Relaxed point defects in NbTeS3Rb3 (P1)

Each is one defect in a periodic cell, named by the atoms that it adds and removes. Nearby atoms may have rearranged, and its site needn't be the most stable one. Unless it was free, the lattice is the bulk crystal's, which may come from another functional.

One S vacancy (Nb8Rb24S23Te8, charge +2), loosely relaxed in r2SCAN+rVV10:
63
Lattice="-9.7377 -0.1311 9.7899 -9.9439 0.1161 -9.7805 -9.5445 -11.3658 0.0031" pbc="T T T"
Te -10.511 0.094 -8.503
S -16.516 -5.504 -7.199
Rb -13.967 -3.225 -6.849
Rb -13.93 -7.725 -6.706
Nb -21.394 -11.168 -5.977
Rb -17.421 -10.517 -5.945
S -20.883 -9.231 -4.948
Nb -16.628 -5.549 -4.917
S -11.217 -1.621 -4.83
S -17.643 -7.509 -4.306
S -17.821 -3.755 -4.169
S -14.49 -5.496 -4.058
Rb -11.043 -5.783 -3.942
S -7.999 -4.058 -3.95
Rb -14.76 -8.815 -2.933
Rb -5.075 -2.395 -2.893
Rb -14.903 -2.343 -2.906
Te -7.808 -0.097 -2.746
S -12.296 -11.272 -2.449
Rb -10.086 -8.754 -1.967
Rb -10.164 -2.639 -1.851
Rb -19.618 -8.71 -1.833
Rb -6.282 -5.511 -0.822
Rb -16.02 -5.53 -0.749
S -9.739 -5.675 -0.553
S -19.517 -5.527 -0.621
S -12.917 -7.552 -0.385
S -12.993 -3.768 -0.415
S -22.514 -7.748 -0.297
Nb -17.352 -11.335 -0.18
Nb -27.322 -11.3 0.04
Nb -21.616 -5.702 0.265
Nb -11.872 -5.64 0.285
Rb -13.445 -10.881 0.375
Te -16.38 -9.01 0.498
Te -26.14 -9.058 0.563
Te -6.448 -2 0.704
Te -16.323 -1.913 0.787
Te -10.223 -0.099 0.768
Rb -23.086 -10.963 1.02
Rb -19.06 -7.76 2.291
Rb -9.233 -7.68 2.328
Rb -9.199 -3.465 2.39
S -21.424 -5.561 2.559
S -11.701 -5.625 2.577
S -16.424 -5.571 2.651
Rb -18.965 -3.415 2.701
Rb -13.935 -7.936 3.007
Rb -13.865 -3.297 3.07
S -13.701 -11.351 3.65
Rb -17.813 -11.051 3.815
S -23.992 -11.357 4.209
S -11.126 -1.745 4.432
S -20.912 -9.266 4.563
Nb -16.488 -5.859 4.918
Nb -21.865 -11.283 5.08
S -17.395 -7.911 5.395
S -14.342 -5.762 5.749
Rb -10.86 -5.853 5.838
Rb -14.505 -8.977 6.871
Te -7.841 -0.152 7.258
Rb -10.378 -2.618 7.728
S -12.95 -4.092 9.3

One S vacancy (Nb8Rb24S23Te8, charge +1, atomic moments summing to 0.8 μB), loosely relaxed in r2SCAN+rVV10:
63
Lattice="-9.7377 -0.1311 9.7899 -9.9439 0.1161 -9.7805 -9.5445 -11.3658 0.0031" pbc="T T T"
Te -10.526 0.096 -8.44
S -16.512 -5.454 -7.181
Rb -13.948 -3.19 -6.843
Rb -13.955 -7.73 -6.749
Rb -17.409 -10.55 -5.996
Nb -21.398 -11.159 -5.935
S -20.906 -9.206 -4.905
Nb -16.618 -5.547 -4.905
S -11.252 -1.644 -4.802
S -17.612 -7.527 -4.32
S -14.476 -5.49 -4.052
S -17.833 -3.781 -4.134
Rb -11.027 -5.809 -3.936
S -7.987 -4.041 -3.95
Rb -14.745 -8.805 -2.94
Rb -5.071 -2.405 -2.9
Rb -14.906 -2.339 -2.885
Te -7.803 -0.082 -2.753
S -12.322 -11.274 -2.459
Rb -10.027 -8.82 -1.92
Rb -10.149 -2.643 -1.853
Rb -19.609 -8.693 -1.846
Rb -6.262 -5.54 -0.801
Rb -16.019 -5.515 -0.739
S -9.723 -5.679 -0.555
S -19.5 -5.523 -0.62
S -12.905 -7.559 -0.388
S -12.964 -3.782 -0.433
S -22.487 -7.729 -0.312
Nb -17.373 -11.331 -0.184
Nb -27.306 -11.324 0
Nb -21.602 -5.688 0.26
Nb -11.854 -5.648 0.281
Rb -13.435 -10.902 0.379
Te -16.376 -9.015 0.502
Te -26.197 -8.994 0.555
Te -16.374 -2.038 0.746
Te -6.473 -2.006 0.687
Te -10.26 -0.08 0.746
Rb -23.198 -11.009 0.945
Rb -19.068 -7.759 2.29
Rb -9.237 -7.699 2.355
Rb -9.2 -3.461 2.411
S -21.429 -5.558 2.558
S -11.699 -5.615 2.577
S -16.427 -5.599 2.657
Rb -18.979 -3.389 2.722
Rb -13.911 -7.947 3.021
Rb -13.893 -3.288 3.03
S -13.709 -11.332 3.621
Rb -17.818 -11.041 3.816
S -23.989 -11.355 4.192
S -11.142 -1.753 4.432
S -20.926 -9.253 4.571
Nb -16.492 -5.859 4.923
Nb -21.87 -11.281 5.073
S -17.432 -7.889 5.402
S -14.344 -5.779 5.756
Rb -10.874 -5.829 5.859
Rb -14.547 -8.99 6.909
Te -7.722 -0.124 7.174
Rb -10.294 -2.536 7.792
S -12.93 -4.076 9.281

One Te vacancy (Nb8Rb24S24Te7, charge +2), relaxed in r2SCAN+rVV10:
63
Lattice="-9.7377 -0.1311 9.7899 -9.9439 0.1161 -9.7805 -9.5445 -11.3658 0.0031" pbc="T T T"
Te -10.095 -0.044 -9.411
S -16.479 -5.551 -7.242
Rb -13.931 -3.241 -6.847
Rb -13.909 -7.855 -6.726
Rb -18.041 -10.778 -6.018
S -11.267 -1.597 -5.424
S -21.092 -9.169 -5.264
Nb -16.605 -5.645 -4.964
Nb -22.041 -11.183 -4.685
S -17.664 -7.593 -4.401
S -17.719 -3.805 -4.15
S -14.461 -5.669 -4.119
S -8.012 -3.96 -4.107
Rb -10.969 -5.738 -4.035
Rb -14.732 -2.509 -3.063
Rb -14.739 -8.891 -2.903
Rb -5.086 -2.332 -2.909
Te -7.82 -0.052 -2.758
S -22.238 -11.3 -2.412
S -12.282 -11.279 -2.353
Rb -10.403 -2.434 -2.072
Rb -10.086 -8.657 -2.015
Rb -19.854 -8.892 -1.93
Rb -6.231 -5.49 -0.883
Rb -16.04 -5.688 -0.848
S -19.561 -5.688 -0.712
S -9.749 -5.521 -0.687
Nb -17.454 -0.028 -0.491
S -13.105 -3.807 -0.422
S -22.715 -7.688 -0.297
S -12.8 -7.591 -0.335
Nb -17.212 -11.362 -0.174
Nb -21.645 -5.727 0.246
Nb -11.843 -5.602 0.246
Te -26.04 -9.199 0.377
Te -16.153 -9.093 0.54
Te -16.172 -1.982 0.496
Te -6.301 -2.058 0.61
Rb -22.916 -11.028 0.855
Rb -13.139 -11.044 0.916
Te -10.027 -0.119 0.903
Rb -9.183 -7.713 2.14
Rb -18.984 -7.854 2.238
Rb -18.94 -3.484 2.38
Rb -9.083 -3.428 2.367
S -21.393 -5.648 2.529
S -11.591 -5.561 2.529
S -16.407 -5.623 2.588
Rb -13.865 -7.887 2.996
Rb -13.826 -3.278 3.046
Rb -17.639 -11.06 3.996
S -23.945 -11.368 4.207
S -14.227 -11.397 4.231
S -11.056 -1.718 4.472
S -20.856 -9.294 4.617
Nb -16.484 -5.794 4.867
Nb -21.842 -11.293 5.148
S -17.338 -7.852 5.479
Rb -10.775 -5.994 5.724
S -14.329 -5.602 5.668
Rb -14.33 -8.788 6.738
Rb -10.388 -2.806 7.545
S -12.883 -4.023 9.346

One Te vacancy (Nb8Rb24S24Te7, charge +1, atomic moments summing to 0.7 μB), loosely relaxed in r2SCAN+rVV10:
63
Lattice="-9.7377 -0.1311 9.7899 -9.9439 0.1161 -9.7805 -9.5445 -11.3658 0.0031" pbc="T T T"
Te -10.251 -0.058 -9.147
S -16.473 -5.527 -7.252
Rb -13.908 -3.227 -6.858
Rb -13.925 -7.842 -6.794
Rb -17.97 -10.796 -6.016
S -11.27 -1.617 -5.392
S -21.084 -9.169 -5.249
Nb -16.613 -5.639 -4.978
Nb -22.034 -11.187 -4.687
S -17.654 -7.6 -4.42
S -17.777 -3.827 -4.194
S -14.474 -5.622 -4.12
S -8.005 -3.943 -4.13
Rb -10.964 -5.782 -4.007
Rb -14.867 -2.419 -3.03
Rb -14.738 -8.864 -2.925
Rb -5.083 -2.35 -2.923
Te -7.815 -0.052 -2.738
S -22.219 -11.301 -2.416
S -12.365 -11.269 -2.391
Rb -10.384 -2.45 -2.092
Rb -19.831 -8.87 -1.956
Rb -9.983 -8.79 -1.973
Rb -6.172 -5.5 -0.872
Rb -15.972 -5.659 -0.843
S -19.48 -5.632 -0.693
S -9.663 -5.581 -0.685
S -12.994 -3.873 -0.52
S -22.585 -7.676 -0.362
S -12.744 -7.634 -0.369
Nb -17.236 -11.349 -0.15
Nb -17.561 -0.018 -0.134
Nb -21.58 -5.705 0.222
Nb -11.771 -5.651 0.214
Te -26.078 -9.05 0.274
Te -16.171 -2.112 0.41
Te -16.179 -9.059 0.527
Te -6.318 -2.056 0.615
Rb -23.01 -11.029 0.796
Rb -13.22 -11.005 0.878
Te -10.063 -0.104 0.916
Rb -18.993 -7.853 2.244
Rb -9.175 -7.757 2.164
Rb -18.926 -3.474 2.382
Rb -9.099 -3.428 2.363
S -21.385 -5.641 2.517
S -11.579 -5.573 2.509
S -16.385 -5.63 2.576
Rb -13.85 -7.898 2.992
Rb -13.824 -3.279 2.971
Rb -17.692 -11.091 4.102
S -23.967 -11.362 4.156
S -14.222 -11.393 4.221
S -11.087 -1.735 4.492
S -20.876 -9.289 4.626
Nb -16.488 -5.792 4.851
Nb -21.879 -11.292 5.128
S -17.397 -7.826 5.433
S -14.34 -5.647 5.678
Rb -10.802 -5.946 5.754
Rb -14.435 -8.864 6.779
Rb -10.272 -2.666 7.62
S -12.841 -4.026 9.29

One Rb vacancy (Nb8Rb23S24Te8, charge -1), relaxed in r2SCAN+rVV10:
63
Lattice="-9.7377 -0.1311 9.7899 -9.9439 0.1161 -9.7805 -9.5445 -11.3658 0.0031" pbc="T T T"
Te -10.235 0.103 -8.989
S -16.462 -5.57 -7.238
Rb -13.879 -3.245 -6.775
Rb -13.812 -7.812 -6.71
Rb -17.704 -10.759 -6.091
S -11.176 -1.539 -5.469
S -21.116 -9.12 -5.171
Nb -16.664 -5.691 -4.966
Nb -22.006 -11.185 -4.723
S -17.684 -7.674 -4.415
S -17.883 -3.907 -4.22
S -14.562 -5.624 -4.051
S -7.831 -4.041 -4.066
Rb -14.821 -8.927 -2.958
Rb -15.057 -2.383 -2.954
Te -7.858 -0.301 -2.843
S -12.334 -11.148 -2.513
Rb -10.152 -8.462 -2.461
S -12.695 -0.048 -2.463
Rb -10.523 -2.791 -2.37
Rb -19.808 -8.958 -1.973
Rb -6.17 -5.605 -0.876
Rb -15.948 -5.659 -0.817
S -19.443 -5.659 -0.696
S -9.675 -5.646 -0.522
S -12.844 -7.677 -0.365
S -13.008 -3.895 -0.433
S -22.539 -7.707 -0.35
Nb -7.754 -0.175 -0.275
Nb -27.141 -11.273 -0.228
Nb -21.551 -5.716 0.206
Nb -11.827 -5.722 0.258
Te -16.335 -9.187 0.409
Te -16.287 -2.051 0.503
Te -25.983 -9.061 0.565
Te -6.31 -2.149 0.609
Rb -13.235 -11.033 0.679
Te -10.138 -0.415 0.702
Rb -23.027 -11.075 0.799
Rb -9.237 -7.831 2.168
Rb -18.964 -7.747 2.262
Rb -9.163 -3.564 2.35
S -21.373 -5.606 2.486
S -16.324 -5.629 2.528
Rb -18.889 -3.477 2.515
S -11.688 -5.689 2.552
Rb -13.914 -3.348 2.878
Rb -13.919 -8.056 2.976
Rb -17.544 -11.109 3.596
S -14.485 -0.079 4.121
S -4.607 -0.075 4.087
S -20.762 -9.701 4.151
S -11.357 -2.129 4.581
Nb -16.387 -5.871 4.805
Nb -12.356 -0.116 5.004
S -17.264 -7.938 5.241
S -14.247 -5.794 5.653
Rb -10.876 -5.884 5.797
Rb -14.689 -2.591 6.806
Rb -14.518 -9.002 6.877
Te -17.359 -11.388 6.983
Rb -10.223 -2.568 7.731
S -12.826 -4.053 9.237

One Nb vacancy (Nb7Rb24S24Te8, charge -5), loosely relaxed in r2SCAN+rVV10:
63
Lattice="-9.7377 -0.1311 9.7899 -9.9439 0.1161 -9.7805 -9.5445 -11.3658 0.0031" pbc="T T T"
Te -19.884 -11.236 -9.075
S -16.532 -5.517 -7.162
Rb -13.973 -3.104 -6.977
Rb -13.959 -7.818 -6.865
Rb -17.838 -10.764 -5.993
S -11.173 -1.671 -5.372
S -20.963 -9.141 -5.226
Nb -16.621 -5.649 -4.9
Nb -21.827 -11.189 -4.652
S -17.698 -7.588 -4.365
S -14.458 -5.601 -4.084
S -7.999 -4.087 -3.976
S -17.774 -3.874 -4.02
Rb -11.11 -5.609 -3.891
Rb -14.691 -8.909 -3.033
Rb -14.848 -2.348 -2.987
Te -7.538 -0.085 -2.848
S -12.297 -11.239 -2.696
S -22.011 -11.315 -2.379
Rb -10.087 -8.852 -2.148
Rb -19.326 -9.052 -1.634
Rb -9.729 -2.224 -1.312
Rb -15.926 -5.564 -0.824
Rb -6.155 -5.492 -0.833
S -9.57 -5.747 -0.677
S -12.802 -3.844 -0.656
S -19.417 -5.474 -0.628
S -12.75 -7.576 -0.494
Nb -27.236 -11.298 -0.381
S -22.443 -7.654 -0.411
Rb -13.86 -11.193 0.065
Nb -21.518 -5.658 0.236
Nb -11.698 -5.682 0.153
Te -26.111 -9.028 0.351
Te -16.351 -8.759 0.445
Te -16.326 -2.031 0.413
Rb -23.152 -11 0.584
Te -6.646 -2.341 0.649
Rb -9.153 -7.772 2.208
Te -10.724 -0.111 2.227
Rb -19.122 -7.968 2.482
S -11.602 -5.646 2.46
S -21.401 -5.544 2.54
Rb -18.858 -3.443 2.501
S -16.361 -5.556 2.639
Rb -13.849 -3.258 2.717
Rb -13.875 -8 2.849
Rb -9.254 -3.311 2.802
Rb -16.947 -11.109 3.026
S -23.987 -11.37 3.897
S -14.002 -11.399 4.258
Nb -21.848 -11.37 4.719
S -21.319 -9.008 4.79
Nb -16.452 -5.852 4.892
S -11.716 -2.354 4.857
S -17.333 -7.923 5.327
S -14.297 -5.8 5.73
Rb -10.905 -5.84 5.839
Rb -14.707 -2.515 6.735
Rb -14.487 -8.998 6.82
Te -7.78 -0.125 6.795
Rb -10.327 -2.51 7.713
S -12.831 -4.036 9.28

One Nb vacancy (Nb7Rb24S24Te8, charge -3), relaxed in r2SCAN+rVV10:
63
Lattice="-9.7377 -0.1311 9.7899 -9.9439 0.1161 -9.7805 -9.5445 -11.3658 0.0031" pbc="T T T"
Te -10.332 0.048 -8.949
S -16.529 -5.37 -7.279
Rb -13.994 -3.097 -7.048
Rb -13.994 -7.868 -6.776
Rb -17.761 -11.201 -5.554
S -20.815 -9.352 -5.183
S -11.189 -1.86 -5.131
Nb -16.607 -5.667 -5.01
Nb -21.898 -11.304 -4.675
S -17.462 -7.745 -4.551
S -14.465 -5.515 -4.192
S -17.886 -4.04 -4.059
S -7.854 -3.884 -4.056
Rb -20.744 -6.099 -3.894
Rb -10.939 -5.49 -3.945
Rb -14.969 -2.393 -2.95
Rb -14.712 -8.802 -2.793
S -12.419 -11.182 -2.491
S -22.291 -11.296 -2.441
Te -7.274 -0.377 -2.174
Rb -9.994 -8.781 -2.066
Rb -10.23 -2.227 -1.588
Rb -19.408 -9.242 -1.375
Rb -6.204 -5.517 -0.986
Rb -16.045 -5.515 -0.789
S -9.59 -5.609 -0.695
S -12.958 -4.008 -0.681
S -19.519 -5.566 -0.63
S -22.625 -7.613 -0.463
Nb -27.268 -11.303 -0.318
S -12.591 -7.714 -0.326
Te -6.768 -2.066 -0.018
Nb -21.633 -5.682 0.233
Nb -11.694 -5.703 0.197
Te -26.225 -8.98 0.302
Rb -13.642 -11.081 0.468
Te -16.272 -8.719 0.514
Te -16.292 -1.951 0.522
Rb -23.249 -10.8 0.628
Te -10.601 -0.14 1.45
Rb -9.209 -7.842 2.206
Rb -19.109 -7.923 2.355
Rb -18.946 -3.486 2.387
S -21.488 -5.606 2.534
S -11.534 -5.559 2.502
Rb -9.175 -3.238 2.53
S -16.263 -5.423 2.592
Rb -13.556 -2.993 2.593
Rb -13.831 -7.904 2.893
Rb -17.169 -10.992 3.138
S -4.449 -0.094 4.021
S -23.998 -11.321 4.114
S -21.058 -9.117 4.743
Nb -16.4 -5.731 4.832
S -11.33 -1.974 4.763
Nb -21.875 -11.267 5.028
S -17.449 -7.724 5.3
S -14.252 -5.844 5.703
Rb -14.481 -2.64 6.596
Rb -14.658 -9.035 6.725
Te -7.861 -0.18 6.855
Rb -10.362 -2.587 7.753
S -12.89 -3.991 9.324

One Nb vacancy (Nb7Rb24S24Te8, charge -2, atomic moments summing to 0.6 μB), loosely relaxed in r2SCAN+rVV10:
63
Lattice="-9.7377 -0.1311 9.7899 -9.9439 0.1161 -9.7805 -9.5445 -11.3658 0.0031" pbc="T T T"
Te -10.277 0.032 -8.941
S -16.535 -5.442 -7.296
Rb -13.99 -3.119 -7.039
Rb -14.002 -7.877 -6.829
Rb -17.755 -11.146 -5.382
S -20.792 -9.269 -5.067
S -11.139 -1.768 -5.124
Nb -16.573 -5.673 -5.027
Nb -21.882 -11.24 -4.646
S -17.413 -7.738 -4.489
S -7.837 -3.705 -4.322
S -14.415 -5.494 -4.24
S -17.838 -4.02 -4.085
Rb -20.75 -5.955 -3.958
Rb -10.927 -5.441 -3.973
Rb -14.925 -2.374 -3.003
Rb -14.501 -8.702 -2.945
S -22.313 -11.296 -2.419
S -12.405 -11.251 -2.418
Rb -9.977 -8.81 -2.05
Rb -10.099 -2.188 -1.559
Rb -19.745 -9.127 -1.541
Te -16.643 -11.229 -1.309
Rb -6.135 -5.628 -0.983
Rb -16.134 -5.456 -1.005
S -19.537 -5.639 -0.689
S -9.586 -5.624 -0.709
S -12.933 -4.016 -0.67
S -22.692 -7.621 -0.462
Nb -27.226 -11.351 -0.335
S -12.592 -7.752 -0.34
Te -16.397 -8.76 0.232
Nb -21.646 -5.699 0.195
Nb -11.69 -5.73 0.179
Te -26.18 -9.049 0.322
Te -6.645 -2.31 0.253
Te -16.264 -2.024 0.475
Rb -13.523 -11.108 0.564
Rb -23.231 -10.916 0.72
Te -10.505 -0.092 1.34
Rb -9.167 -7.872 2.231
Rb -18.974 -3.48 2.3
Rb -19.19 -8.011 2.378
S -16.371 -5.666 2.439
S -21.485 -5.618 2.495
S -11.55 -5.616 2.484
Rb -9.219 -3.294 2.534
Rb -13.686 -3.152 2.716
Rb -13.829 -7.965 2.827
Rb -17.156 -11.132 3.151
S -13.959 -11.361 4.007
S -24.057 -11.403 4.216
Nb -16.459 -5.692 4.716
S -11.32 -1.943 4.711
S -21.139 -9.151 4.779
Nb -21.921 -11.308 5.104
S -17.531 -7.6 5.392
S -14.304 -5.739 5.54
Rb -14.668 -8.994 6.715
Rb -14.69 -2.525 6.757
Te -7.841 -0.17 6.836
Rb -10.328 -2.604 7.717
S -12.875 -4.008 9.256

One interstitial S atom (Nb8Rb24S25Te8, charge -2), loosely relaxed in r2SCAN+rVV10:
65
Lattice="-9.7377 -0.1311 9.7899 -9.9439 0.1161 -9.7805 -9.5445 -11.3658 0.0031" pbc="T T T"
Te -19.789 -11.239 -8.888
S -16.466 -5.518 -7.299
Rb -13.836 -3.203 -6.89
Rb -13.849 -7.838 -6.816
Rb -18.242 -10.483 -5.779
S -11.304 -1.523 -5.341
S -21.155 -9.007 -5.142
Nb -16.592 -5.609 -5.027
Nb -22.073 -11.074 -4.692
S -17.668 -7.517 -4.347
S -17.775 -3.809 -4.328
S -14.43 -5.59 -4.192
S -7.98 -3.911 -4.117
Rb -10.876 -5.892 -3.979
Rb -14.893 -2.346 -3.249
Rb -14.703 -8.864 -2.926
Te -7.738 -0.105 -2.721
S -22.285 -11.234 -2.431
S -12.289 -11.224 -2.32
Rb -10.425 -2.426 -2.185
Rb -19.832 -8.861 -1.97
Rb -9.796 -8.858 -1.862
Rb -15.844 -5.902 -0.958
Rb -6.118 -5.543 -0.878
S -19.414 -5.702 -0.731
S -9.625 -5.536 -0.653
S -12.961 -3.874 -0.632
S -12.725 -7.612 -0.406
Te -16.655 -2.746 -0.366
S -22.476 -7.69 -0.293
Nb -7.729 -0.036 -0.143
Nb -21.486 -5.702 0.219
Nb -11.761 -5.618 0.181
Nb -17.418 -0.114 0.283
Te -26.044 -8.901 0.474
Te -16.194 -9.13 0.555
Te -6.333 -2.093 0.627
Rb -23.238 -11.229 0.722
Rb -13.193 -11.025 0.805
Te -10.145 -0.132 0.848
Rb -18.977 -7.842 2.235
Rb -9.208 -7.709 2.152
S -16.469 -0.853 2.242
Rb -9.14 -3.422 2.369
Rb -18.767 -3.287 2.444
S -21.275 -5.56 2.52
S -11.671 -5.489 2.479
S -16.386 -5.675 2.565
Rb -14.12 -3.17 2.622
Rb -13.851 -7.889 3.007
Rb -17.718 -11.086 3.993
S -14.196 -11.274 4.101
S -23.848 -11.156 4.33
S -11.217 -1.868 4.518
S -20.706 -9.306 4.653
Nb -16.489 -5.778 4.84
Nb -21.759 -11.279 5.206
S -17.469 -7.761 5.395
S -14.339 -5.695 5.686
Rb -10.871 -5.695 5.785
Rb -14.674 -2.489 6.776
Rb -14.614 -8.891 6.923
Te -17.04 -11.411 7.306
Rb -10.023 -2.523 7.772
S -12.771 -4.057 9.209

One interstitial S atom (Nb8Rb24S25Te8, charge -1, atomic moments summing to 0.6 μB), loosely relaxed in r2SCAN+rVV10:
65
Lattice="-9.7377 -0.1311 9.7899 -9.9439 0.1161 -9.7805 -9.5445 -11.3658 0.0031" pbc="T T T"
Te -19.793 -11.244 -8.858
S -16.462 -5.535 -7.294
Rb -13.836 -3.205 -6.909
Rb -13.869 -7.848 -6.847
Rb -18.145 -10.493 -5.775
S -11.28 -1.547 -5.333
S -21.118 -9.023 -5.163
Nb -16.577 -5.618 -5.021
Nb -22.036 -11.084 -4.697
S -17.67 -7.513 -4.335
S -17.73 -3.799 -4.316
S -14.415 -5.636 -4.187
S -7.984 -3.919 -4.113
Rb -10.868 -5.911 -3.991
Rb -14.693 -2.424 -3.291
Rb -14.731 -8.863 -2.919
Te -7.764 -0.111 -2.694
S -22.254 -11.228 -2.434
S -12.318 -11.202 -2.334
Rb -10.43 -2.432 -2.146
Rb -19.826 -8.853 -1.954
Rb -9.785 -8.883 -1.873
Rb -15.845 -5.854 -0.921
Rb -6.147 -5.524 -0.883
S -19.444 -5.667 -0.729
S -9.665 -5.525 -0.663
Te -16.895 -2.607 -0.661
S -13.014 -3.83 -0.535
S -12.744 -7.595 -0.403
S -22.513 -7.675 -0.325
Nb -7.741 -0.02 -0.119
Nb -21.52 -5.694 0.217
Nb -11.788 -5.606 0.201
Te -26.096 -8.929 0.405
Nb -17.431 -0.113 0.36
Te -16.203 -9.109 0.556
Rb -23.222 -11.21 0.691
Te -6.347 -2.071 0.664
Rb -13.212 -11.011 0.802
Te -10.151 -0.114 0.877
Rb -18.969 -7.823 2.237
Rb -9.208 -7.714 2.174
S -16.424 -1.014 2.201
Rb -9.139 -3.432 2.376
Rb -18.834 -3.322 2.42
S -21.307 -5.589 2.516
S -16.373 -5.6 2.541
S -11.651 -5.52 2.494
Rb -13.979 -3.172 2.831
Rb -13.857 -7.891 3.011
Rb -17.695 -11.128 3.995
S -14.169 -11.291 4.115
S -23.864 -11.145 4.289
S -11.212 -1.845 4.522
S -20.683 -9.318 4.651
Nb -16.472 -5.752 4.821
Nb -21.78 -11.263 5.189
S -17.402 -7.765 5.377
S -14.326 -5.642 5.662
Rb -10.825 -5.74 5.781
Rb -14.715 -2.472 6.832
Rb -14.54 -8.87 6.877
Te -7.38 -0.173 7.328
Rb -10.223 -2.476 7.732
S -12.817 -4.037 9.255

One interstitial Te atom (Nb8Rb24S24Te9, charge -2), loosely relaxed in r2SCAN+rVV10:
65
Lattice="-9.7377 -0.1311 9.7899 -9.9439 0.1161 -9.7805 -9.5445 -11.3658 0.0031" pbc="T T T"
Te -10.158 -0.192 -9.018
S -16.712 -5.438 -7.427
Rb -14.051 -3.115 -6.879
Rb -14.036 -7.79 -6.799
Rb -17.713 -10.69 -6.091
S -20.883 -9.239 -5.267
S -11.378 -1.734 -5.269
Nb -16.715 -5.559 -5.151
Nb -21.996 -11.156 -4.68
S -17.591 -7.566 -4.47
S -14.524 -5.437 -4.534
S -17.906 -3.829 -4.255
S -7.92 -3.849 -4.158
Rb -11.001 -5.628 -3.989
Rb -5.153 -2.263 -2.878
Te -17.137 -11.016 -2.767
Rb -14.5 -2.575 -2.688
Rb -14.305 -8.459 -2.601
S -12.395 -11.249 -2.373
S -22.211 -11.132 -2.421
Rb -10.05 -2.242 -2.206
Rb -19.904 -8.731 -2.055
Rb -9.804 -8.92 -1.96
S -13.27 -5.527 -1.62
Rb -6.255 -5.564 -0.879
Rb -16.42 -5.448 -0.937
S -19.646 -5.56 -0.771
S -9.616 -5.634 -0.806
S -22.723 -7.589 -0.374
Nb -17.166 -11.07 -0.184
Nb -17.478 -0.153 -0.175
Nb -11.729 -5.77 0.114
S -12.083 -8.109 0.236
Nb -21.725 -5.621 0.193
Te -12.303 -2.855 0.289
Te -26.064 -9.16 0.496
Te -6.445 -1.916 0.589
Te -19.578 -11.128 0.736
Te -16.043 -8.86 0.664
Te -16.108 -2.13 0.782
Rb -13.139 -11.095 0.889
Rb -23.015 -11.009 0.9
Rb -9.289 -7.823 2.052
Rb -9.302 -3.296 2.212
Rb -19.053 -7.758 2.261
S -21.475 -5.556 2.475
S -11.581 -5.566 2.51
Rb -18.969 -3.425 2.489
S -16.374 -5.618 2.594
Rb -13.682 -7.888 3.113
Rb -13.798 -3.312 3.319
Rb -17.613 -10.976 3.762
S -24.001 -11.314 4.216
S -14.154 -11.236 4.174
S -11.073 -1.541 4.452
S -21.018 -9.104 4.676
Nb -16.478 -5.774 4.857
Nb -21.911 -11.172 5.156
S -17.507 -7.746 5.404
Rb -10.756 -5.942 5.593
S -14.357 -5.727 5.77
Rb -14.694 -8.999 6.888
Te -7.5 -0.436 7.029
Rb -10.372 -2.581 7.573
S -12.988 -3.931 9.294

One interstitial Te atom (Nb8Rb24S24Te9, charge -1, atomic moments summing to 0.6 μB), loosely relaxed in r2SCAN+rVV10:
65
Lattice="-9.7377 -0.1311 9.7899 -9.9439 0.1161 -9.7805 -9.5445 -11.3658 0.0031" pbc="T T T"
Te -10.175 -0.142 -9
S -16.665 -5.459 -7.372
Rb -14.039 -3.136 -6.867
Rb -14.026 -7.793 -6.798
Rb -17.695 -10.755 -6.081
S -20.915 -9.222 -5.253
S -11.357 -1.71 -5.316
Nb -16.683 -5.579 -5.096
Nb -22.001 -11.163 -4.693
S -17.586 -7.572 -4.422
S -14.495 -5.473 -4.43
S -7.921 -3.867 -4.167
S -17.859 -3.831 -4.215
Rb -11.006 -5.618 -3.94
Rb -5.139 -2.285 -2.896
Te -17.088 -10.993 -2.758
Rb -14.7 -2.484 -2.849
Rb -14.342 -8.401 -2.614
S -22.215 -11.182 -2.432
S -12.426 -11.228 -2.401
Rb -10.007 -2.186 -2.307
Rb -9.815 -8.909 -1.993
Rb -19.917 -8.76 -2.029
S -13.238 -5.216 -1.422
Rb -6.167 -5.589 -0.856
Rb -16.453 -5.475 -0.942
S -19.652 -5.564 -0.752
S -9.528 -5.692 -0.683
S -22.733 -7.585 -0.365
Nb -17.168 -11.103 -0.183
Nb -17.514 -0.126 -0.191
S -12.172 -8.061 0.116
Te -12.305 -2.959 0.103
Nb -11.621 -5.806 0.233
Nb -21.728 -5.622 0.218
Te -26.069 -9.158 0.486
Te -6.433 -1.94 0.566
Te -19.6 -11.203 0.72
Te -16.078 -8.887 0.679
Te -16.144 -2.136 0.712
Rb -13.161 -11.103 0.857
Rb -23.032 -11.024 0.861
Rb -9.241 -7.878 2.113
Rb -19.074 -7.767 2.264
Rb -9.229 -3.308 2.258
S -21.473 -5.563 2.499
Rb -18.969 -3.437 2.465
S -16.364 -5.62 2.574
S -11.516 -5.569 2.565
Rb -13.699 -7.901 3.111
Rb -13.813 -3.306 3.254
Rb -17.615 -10.952 3.738
S -24.011 -11.314 4.172
S -14.162 -11.268 4.168
S -11.095 -1.546 4.416
S -21.036 -9.098 4.669
Nb -16.469 -5.781 4.839
Nb -21.929 -11.169 5.128
S -17.487 -7.758 5.384
Rb -10.744 -5.943 5.689
S -14.342 -5.719 5.738
Rb -14.681 -9.002 6.878
Te -7.607 -0.349 7.017
Rb -10.396 -2.563 7.578
S -12.977 -3.92 9.323
